Relaxed structures: Pm-3n V3Ge(110) on P63mc BeO(11-20)

2 cells of V3Ge(110) on 3 of BeO(11-20), with [001] along [1-100]; the film is strained by −1.5% and −2.1% in the plane and +1.8% along its normal. The learned potential PET-MAD placed the film on the substrate, for up to three pairs of terminations. DFT then relaxed up to 6 Å on each side of the interface, with the rest of the substrate held and the rest of the film rigid, and the same atoms of each slab alone.

The interface (72 Be, 16 Ge, 72 O and 48 V atoms), relaxed in r2SCAN+rVV10:
208
Lattice="0 4.657 0 -13.0987 0 0 0 0 43.2" pbc="T T F"
O -10.342 0.756 7.184
O -5.976 0.756 7.184
O -1.61 0.756 7.184
O -12.526 3.904 7.184
O -8.159 3.904 7.184
O -3.793 3.904 7.184
Be -8.84 0.61 7.365
Be -4.474 0.61 7.365
Be -0.107 0.61 7.365
Be -11.024 4.052 7.365
Be -6.658 4.052 7.365
Be -2.291 4.052 7.365
Be -10.913 1.57 8.448
Be -6.546 1.57 8.448
Be -2.18 1.57 8.448
Be -13.096 3.09 8.447
Be -8.73 3.09 8.447
Be -4.364 3.09 8.447
O -12.561 1.551 8.48
O -8.194 1.551 8.48
O -3.828 1.551 8.48
O -10.378 3.108 8.479
O -6.012 3.108 8.479
O -1.646 3.108 8.479
O -10.383 0.781 9.837
O -6.017 0.781 9.837
O -1.651 0.781 9.837
O -12.566 3.877 9.837
O -8.2 3.877 9.837
O -3.833 3.877 9.837
Be -8.737 0.772 9.853
Be -4.371 0.772 9.853
Be -0.004 0.772 9.853
Be -10.92 3.886 9.853
Be -6.554 3.886 9.853
Be -2.188 3.886 9.853
O -12.566 1.552 11.175
Be -10.916 1.552 11.175
O -8.2 1.552 11.175
Be -6.549 1.552 11.175
O -3.833 1.552 11.175
Be -2.183 1.552 11.175
O -10.383 3.105 11.175
Be -8.733 3.105 11.175
O -6.016 3.105 11.175
Be -4.366 3.105 11.175
O -1.65 3.105 11.175
Be 0 3.105 11.175
O -10.383 0.776 12.519
Be -8.733 0.776 12.519
O -6.016 0.776 12.519
Be -4.366 0.776 12.519
O -1.65 0.776 12.519
Be 0 0.776 12.519
O -12.566 3.881 12.519
Be -10.916 3.881 12.519
O -8.2 3.881 12.519
Be -6.549 3.881 12.519
O -3.833 3.881 12.519
Be -2.183 3.881 12.519
O -12.566 1.552 13.863
Be -10.916 1.552 13.863
O -8.2 1.552 13.863
Be -6.549 1.552 13.863
O -3.833 1.552 13.863
Be -2.183 1.552 13.863
O -10.383 3.105 13.863
Be -8.733 3.105 13.863
O -6.016 3.105 13.863
Be -4.366 3.105 13.863
O -1.65 3.105 13.863
Be 0 3.105 13.863
O -10.383 0.776 15.208
Be -8.733 0.776 15.208
O -6.016 0.776 15.208
Be -4.366 0.776 15.208
O -1.65 0.776 15.208
Be 0 0.776 15.208
O -12.566 3.881 15.208
Be -10.916 3.881 15.208
O -8.2 3.881 15.208
Be -6.549 3.881 15.208
O -3.833 3.881 15.208
Be -2.183 3.881 15.208
O -12.566 1.552 16.552
Be -10.916 1.552 16.552
O -8.2 1.552 16.552
Be -6.549 1.552 16.552
O -3.833 1.552 16.552
Be -2.183 1.552 16.552
O -10.383 3.105 16.552
Be -8.733 3.105 16.552
O -6.016 3.105 16.552
Be -4.366 3.105 16.552
O -1.65 3.105 16.552
Be 0 3.105 16.552
O -10.382 0.781 17.903
Be -8.736 0.765 17.892
O -6.013 0.76 17.885
Be -4.363 0.771 17.905
O -1.652 0.789 17.902
Be -0.002 0.79 17.89
O -12.562 3.897 17.885
Be -10.912 3.886 17.905
O -8.202 3.868 17.902
Be -6.551 3.867 17.89
O -3.833 3.876 17.903
Be -2.186 3.892 17.892
O -8.197 1.52 19.23
Be -6.546 1.52 19.218
O -12.568 1.587 19.212
Be -2.189 1.582 19.249
Be -13.095 3.138 19.218
Be -8.738 3.075 19.249
O -6.019 3.07 19.212
O -1.648 3.137 19.23
O -3.832 1.543 19.254
Be -10.918 1.566 19.256
O -10.381 3.114 19.254
Be -4.368 3.091 19.256
Be -8.753 0.718 20.562
O -5.995 0.693 20.56
Be -4.346 0.744 20.632
O -10.378 0.791 20.615
O -1.649 0.824 20.611
Be -0.011 0.832 20.556
O -8.199 3.833 20.611
Be -6.561 3.825 20.556
Be -10.895 3.913 20.632
O -3.829 3.866 20.615
Be -2.204 3.94 20.562
O -12.544 3.964 20.56
O -8.158 1.49 21.832
Be -6.574 1.478 21.789
O -12.55 1.693 21.786
O -6.001 2.964 21.786
O -1.609 3.167 21.832
Be -0.024 3.179 21.789
O -3.789 1.544 21.929
O -10.339 3.113 21.929
Be -10.919 1.617 21.967
Be -2.204 1.656 21.955
Be -8.754 3.001 21.955
Be -4.37 3.041 21.967
V -8.397 0.646 23.596
V -1.847 4.011 23.596
V -12.775 1.622 23.7
V -6.225 3.035 23.7
V -3.929 1.229 24.031
V -10.479 3.428 24.031
V -10.6 1.128 24.611
V -4.051 3.529 24.611
V -6.541 0.228 25.076
V -1.591 2.19 25.1
V -8.14 2.468 25.1
V -13.09 4.429 25.076
Ge -8.92 0.055 26.112
Ge -12.272 2.228 26.145
Ge -5.722 2.429 26.145
Ge -2.371 4.603 26.112
V -4.872 0.075 26.908
V -3.214 2.288 26.939
V -9.763 2.37 26.939
V -11.422 4.582 26.908
V -0.814 1.111 27.793
V -7.298 1.218 27.788
V -0.749 3.439 27.787
V -7.364 3.546 27.793
V -9.781 0.022 28.58
V -11.415 2.301 28.583
V -4.866 2.355 28.583
V -3.232 4.637 28.58
Ge -8.961 2.33 29.458
Ge -2.411 2.33 29.458
Ge -12.237 4.656 29.456
Ge -5.688 4.656 29.456
V -8.154 0.003 30.328
V -1.605 0.003 30.328
V -13.043 2.327 30.328
V -6.493 2.327 30.328
V -10.599 1.164 31.15
V -4.05 1.164 31.15
V -10.6 3.494 31.151
V -4.051 3.494 31.151
V -13.045 0.001 31.984
V -6.495 0.001 31.984
V -8.154 2.328 31.988
V -1.604 2.328 31.988
Ge -8.951 0 32.834
Ge -2.401 0 32.834
Ge -12.249 2.328 32.833
Ge -5.7 2.328 32.833
V -11.351 0 33.694
V -4.801 0 33.694
V -9.85 2.328 33.694
V -3.3 2.328 33.694
V -7.325 1.166 34.509
V -0.775 1.166 34.509
V -7.327 3.494 34.51
V -0.778 3.494 34.51
V -9.685 0 35.399
V -3.136 0 35.399
V -11.516 2.331 35.401
V -4.967 2.331 35.401
Ge -12.211 0.002 36.097
Ge -5.662 0.002 36.097
Ge -8.993 2.328 36.096
Ge -2.444 2.328 36.096

The strained slab of Pm-3n V3Ge(110) alone (16 Ge and 48 V atoms), relaxed in r2SCAN+rVV10:
64
Lattice="0 4.657 0 -13.0987 0 0 0 0 25.6" pbc="T T F"
V -12.855 2.321 6.575
V -6.306 2.321 6.575
V -8.33 4.651 6.575
V -1.781 4.651 6.575
V -10.592 1.165 7.421
V -4.043 1.165 7.421
V -10.593 3.494 7.415
V -4.044 3.494 7.415
V -8.096 2.327 7.947
V -1.547 2.327 7.947
V -13.088 4.655 7.947
V -6.539 4.655 7.947
Ge -12.255 2.328 9.046
Ge -5.706 2.328 9.046
Ge -8.929 4.655 9.046
Ge -2.38 4.655 9.046
V -9.789 2.327 9.867
V -3.239 2.327 9.867
V -11.396 4.656 9.867
V -4.846 4.656 9.867
V -7.318 1.163 10.695
V -0.768 1.163 10.695
V -7.318 3.491 10.695
V -0.768 3.491 10.695
V -11.418 2.327 11.515
V -4.869 2.327 11.515
V -9.765 4.656 11.516
V -3.215 4.656 11.516
Ge -8.954 2.328 12.386
Ge -2.404 2.328 12.386
Ge -12.23 4.654 12.383
Ge -5.681 4.654 12.383
V -8.147 0.001 13.256
V -1.598 0.001 13.256
V -13.036 2.325 13.255
V -6.486 2.325 13.255
V -10.592 1.163 14.078
V -4.043 1.163 14.078
V -10.593 3.492 14.079
V -4.044 3.492 14.079
V -8.147 2.326 14.915
V -1.597 2.326 14.915
V -13.038 4.656 14.912
V -6.488 4.656 14.912
Ge -12.242 2.327 15.76
Ge -5.693 2.327 15.76
Ge -8.944 4.655 15.761
Ge -2.394 4.655 15.761
V -9.843 2.327 16.621
V -3.293 2.327 16.621
V -11.344 4.655 16.621
V -4.795 4.655 16.621
V -7.318 1.165 17.437
V -0.768 1.165 17.437
V -7.32 3.492 17.437
V -0.771 3.492 17.437
V -11.509 2.329 18.328
V -4.96 2.329 18.328
V -9.678 4.655 18.327
V -3.129 4.655 18.327
Ge -12.204 0.001 19.024
Ge -5.655 0.001 19.024
Ge -8.986 2.327 19.024
Ge -2.437 2.327 19.024

The interface (72 Be, 16 Ge, 72 O and 48 V atoms), relaxed in r2SCAN+rVV10:
208
Lattice="0 4.657 0 -13.0987 0 0 0 0 43.2" pbc="T T F"
O -10.342 0.756 6.98
O -5.976 0.756 6.98
O -1.61 0.756 6.98
O -12.526 3.904 6.98
O -8.159 3.904 6.98
O -3.793 3.904 6.98
Be -8.84 0.61 7.161
Be -4.474 0.61 7.161
Be -0.107 0.61 7.161
Be -11.024 4.052 7.161
Be -6.658 4.052 7.161
Be -2.291 4.052 7.161
Be -10.913 1.57 8.244
Be -6.546 1.57 8.244
Be -2.18 1.57 8.244
Be -13.096 3.09 8.243
Be -8.73 3.09 8.243
Be -4.364 3.09 8.243
O -12.561 1.551 8.276
O -8.194 1.551 8.276
O -3.828 1.551 8.276
O -10.378 3.108 8.275
O -6.012 3.108 8.275
O -1.646 3.108 8.275
O -10.383 0.781 9.633
Be -8.737 0.772 9.649
O -6.017 0.781 9.633
Be -4.371 0.772 9.649
O -1.651 0.781 9.633
Be -0.004 0.772 9.649
O -12.566 3.877 9.633
Be -10.92 3.886 9.649
O -8.2 3.877 9.633
Be -6.554 3.886 9.649
O -3.833 3.877 9.633
Be -2.188 3.886 9.649
O -12.566 1.552 10.971
Be -10.916 1.552 10.971
O -8.2 1.552 10.971
Be -6.549 1.552 10.971
O -3.833 1.552 10.971
Be -2.183 1.552 10.971
O -10.383 3.105 10.971
Be -8.733 3.105 10.971
O -6.016 3.105 10.971
Be -4.366 3.105 10.971
O -1.65 3.105 10.971
Be 0 3.105 10.971
O -10.383 0.776 12.315
Be -8.733 0.776 12.315
O -6.016 0.776 12.315
Be -4.366 0.776 12.315
O -1.65 0.776 12.315
Be 0 0.776 12.315
O -12.566 3.881 12.315
Be -10.916 3.881 12.315
O -8.2 3.881 12.315
Be -6.549 3.881 12.315
O -3.833 3.881 12.315
Be -2.183 3.881 12.315
O -12.566 1.552 13.659
Be -10.916 1.552 13.659
O -8.2 1.552 13.659
Be -6.549 1.552 13.659
O -3.833 1.552 13.659
Be -2.183 1.552 13.659
O -10.383 3.105 13.659
Be -8.733 3.105 13.659
O -6.016 3.105 13.659
Be -4.366 3.105 13.659
O -1.65 3.105 13.659
Be 0 3.105 13.659
O -10.383 0.776 15.004
Be -8.733 0.776 15.004
O -6.016 0.776 15.004
Be -4.366 0.776 15.004
O -1.65 0.776 15.004
Be 0 0.776 15.004
O -12.566 3.881 15.004
Be -10.916 3.881 15.004
O -8.2 3.881 15.004
Be -6.549 3.881 15.004
O -3.833 3.881 15.004
Be -2.183 3.881 15.004
O -12.566 1.552 16.348
Be -10.916 1.552 16.348
O -8.2 1.552 16.348
Be -6.549 1.552 16.348
O -3.833 1.552 16.348
Be -2.183 1.552 16.348
O -10.383 3.105 16.348
Be -8.733 3.105 16.348
O -6.016 3.105 16.348
Be -4.366 3.105 16.348
O -1.65 3.105 16.348
Be 0 3.105 16.348
O -10.382 0.776 17.703
Be -8.736 0.761 17.693
O -6.014 0.756 17.674
Be -4.364 0.775 17.701
O -1.651 0.793 17.695
Be 0.001 0.794 17.687
O -12.564 3.901 17.674
Be -10.914 3.882 17.701
O -8.2 3.864 17.695
Be -6.549 3.863 17.687
O -3.832 3.881 17.703
Be -2.186 3.896 17.693
O -8.204 1.51 19.04
Be -6.548 1.508 19.007
O -12.564 1.6 19.006
Be -2.185 1.591 19.033
Be -13.097 3.149 19.007
Be -8.734 3.067 19.033
O -6.014 3.057 19.006
O -1.654 3.147 19.04
Be -10.918 1.558 19.056
O -3.827 1.552 19.051
O -10.377 3.105 19.051
Be -4.368 3.099 19.056
O -5.994 0.676 20.319
O -12.543 3.981 20.319
Be -8.764 0.701 20.39
O -10.395 0.77 20.435
Be -4.34 0.768 20.433
O -1.633 0.837 20.387
Be -13.095 0.859 20.362
O -8.182 3.82 20.386
Be -6.546 3.799 20.362
Be -10.89 3.889 20.433
O -3.846 3.887 20.435
Be -2.214 3.956 20.39
Be -6.61 1.44 21.548
Be -0.061 3.217 21.548
O -12.582 1.756 21.603
O -6.033 2.901 21.603
O -8.189 1.442 21.68
O -3.711 1.608 21.717
Be -2.16 1.704 21.655
O -10.261 3.05 21.717
Be -8.71 2.954 21.654
O -1.639 3.215 21.68
Be -10.973 1.626 21.76
Be -4.424 3.031 21.76
Ge -5.699 0.343 23.395
Ge -12.248 4.314 23.396
V -8.362 0.62 23.613
V -1.813 4.037 23.613
V -12.842 2.009 23.676
V -6.293 2.648 23.676
V -3.517 1.34 23.872
V -10.066 3.317 23.873
V -10.773 1.182 24.651
V -4.224 3.475 24.651
V -1.643 2.286 25.288
V -8.193 2.372 25.288
V -6.731 0.041 25.544
V -0.181 4.616 25.544
Ge -9.146 0.005 26.203
Ge -2.596 4.653 26.203
Ge -12.396 2.29 26.301
Ge -5.846 2.367 26.301
V -5.012 0.028 27.117
V -9.906 2.339 27.093
V -3.356 2.319 27.093
V -11.562 4.629 27.117
V -0.975 1.137 27.927
V -7.502 1.191 27.939
V -7.524 3.521 27.927
V -0.953 3.467 27.939
V -9.948 0.001 28.763
V -3.399 0.001 28.763
V -11.606 2.328 28.765
V -5.057 2.328 28.765
Ge -9.14 2.33 29.635
Ge -2.59 2.33 29.635
Ge -12.416 4.656 29.633
Ge -5.867 4.656 29.633
V -8.333 0.003 30.505
V -1.783 0.003 30.505
V -6.672 2.327 30.504
V -0.123 2.327 30.504
V -10.778 1.17 31.317
V -4.228 1.17 31.317
V -10.777 3.491 31.318
V -4.228 3.491 31.318
V -6.649 0.002 32.189
V -0.1 0.002 32.189
V -8.324 2.33 32.164
V -1.775 2.33 32.164
Ge -9.151 0.003 32.981
Ge -2.602 0.003 32.981
Ge -12.413 2.33 32.98
Ge -5.864 2.33 32.98
V -10.036 2.332 33.901
V -3.487 2.332 33.901
V -11.56 0.002 34.017
V -5.011 0.002 34.017
V -7.514 1.181 34.639
V -0.964 1.181 34.639
V -7.518 3.481 34.634
V -0.969 3.481 34.634
V -9.767 0.004 35.53
V -3.218 0.004 35.53
V -11.645 2.331 35.492
V -5.096 2.331 35.492
Ge -9.143 2.331 36.318
Ge -2.594 2.331 36.318

The strained slab of Pm-3n V3Ge(110) alone (16 Ge and 48 V atoms), relaxed in r2SCAN+rVV10:
64
Lattice="0 4.657 0 -13.0987 0 0 0 0 26.88" pbc="T T F"
Ge -12.28 0 6.725
Ge -5.731 0.001 6.725
V -12.885 2.328 7.514
V -6.336 2.33 7.515
V -8.258 4.656 7.592
V -1.708 4.653 7.592
V -10.71 1.19 8.433
V -4.16 1.19 8.433
V -10.709 3.468 8.432
V -4.16 3.468 8.431
V -8.208 2.329 9.043
V -1.659 2.329 9.043
V -6.678 0.001 9.139
V -0.128 0 9.139
Ge -9.072 0.001 10.081
Ge -2.523 0.001 10.081
Ge -12.374 2.329 10.077
Ge -5.825 2.329 10.077
V -11.532 0 10.919
V -4.983 0 10.919
V -9.903 2.33 10.891
V -3.354 2.33 10.891
V -7.456 1.17 11.739
V -0.907 1.17 11.739
V -7.456 3.488 11.739
V -0.907 3.488 11.739
V -9.908 0.002 12.569
V -3.359 0.002 12.569
V -11.566 2.328 12.57
V -5.017 2.328 12.57
Ge -12.376 0 13.439
Ge -5.827 0 13.439
Ge -9.099 2.331 13.441
Ge -2.55 2.331 13.441
V -8.293 0.003 14.311
V -1.743 0.003 14.311
V -6.632 2.327 14.31
V -0.083 2.327 14.31
V -10.737 1.17 15.122
V -4.188 1.17 15.122
V -10.737 3.491 15.123
V -4.188 3.491 15.123
V -6.609 0.002 15.995
V -0.059 0.002 15.995
V -8.284 2.331 15.97
V -1.735 2.331 15.97
Ge -9.111 0.003 16.787
Ge -2.561 0.003 16.787
Ge -12.373 2.33 16.786
Ge -5.823 2.33 16.786
V -9.996 2.332 17.707
V -3.446 2.332 17.707
V -11.52 0.003 17.823
V -4.97 0.003 17.823
V -7.473 1.181 18.445
V -0.924 1.181 18.445
V -7.478 3.481 18.44
V -0.929 3.481 18.44
V -9.727 0.004 19.336
V -3.178 0.004 19.336
V -11.605 2.332 19.298
V -5.056 2.332 19.298
Ge -9.103 2.332 20.124
Ge -2.554 2.332 20.124
